Relaxed point defects in Y2Ti2O7 (Fd-3m)

Each is one defect in a periodic cell, named by the atoms that it adds and removes. Nearby atoms may have rearranged, and its site needn't be the most stable one. Unless it was free, the lattice is the bulk crystal's, which may come from another functional.

One interstitial H atom (HO28Ti8Y8, net moment 1 μB), relaxed in r2SCAN with the lattice free:
45
Lattice="-5.0632 -0.0018 5.0633 5.0538 0.0002 5.0539 0.0023 10.1214 -0.0016" pbc="T T T"
O -0.77 6.332 1.248
O -1.236 8.875 1.671
Y 0.107 2.649 2.429
Y -2.504 5.055 2.513
Ti 0.018 7.669 2.522
O 1.289 6.332 3.305
O 3.787 1.701 3.804
O -1.223 3.768 3.759
O 1.766 3.82 3.791
O -1.24 6.797 3.776
O -3.305 8.881 3.799
O 0.866 8.874 3.774
O -1.401 0.659 3.939
O 1.209 1.315 4.135
O -3.776 6.324 4.231
H -1.939 0.042 4.475
Y 0.025 5.049 5.045
Ti -5.045 5.099 5.05
Y 2.571 7.534 5.017
Ti -2.485 7.628 5.024
Y -5.027 10.106 5.047
Ti 2.497 2.535 5.097
Y -2.537 2.622 5.069
Ti 0.191 0.04 5.153
O 3.799 3.82 5.825
O -1.261 8.879 5.844
O -3.741 1.27 6.278
O -0.777 1.261 6.34
O 1.269 3.352 6.321
O -3.782 4.25 6.319
O -1.694 6.323 6.312
O 1.291 6.291 6.299
O -3.776 8.39 6.313
O 1.28 9.107 6.31
O 3.456 1.315 6.382
O -1.265 3.791 6.764
Ti 2.439 0.037 7.399
Ti -0.029 2.51 7.622
Ti -2.513 5.095 7.582
Y 0.007 7.538 7.579
Y -2.506 10.111 7.566
O 1.253 1.263 8.368
O -1.246 5.868 8.836
O -1.24 8.837 8.831
O 0.826 3.791 8.855
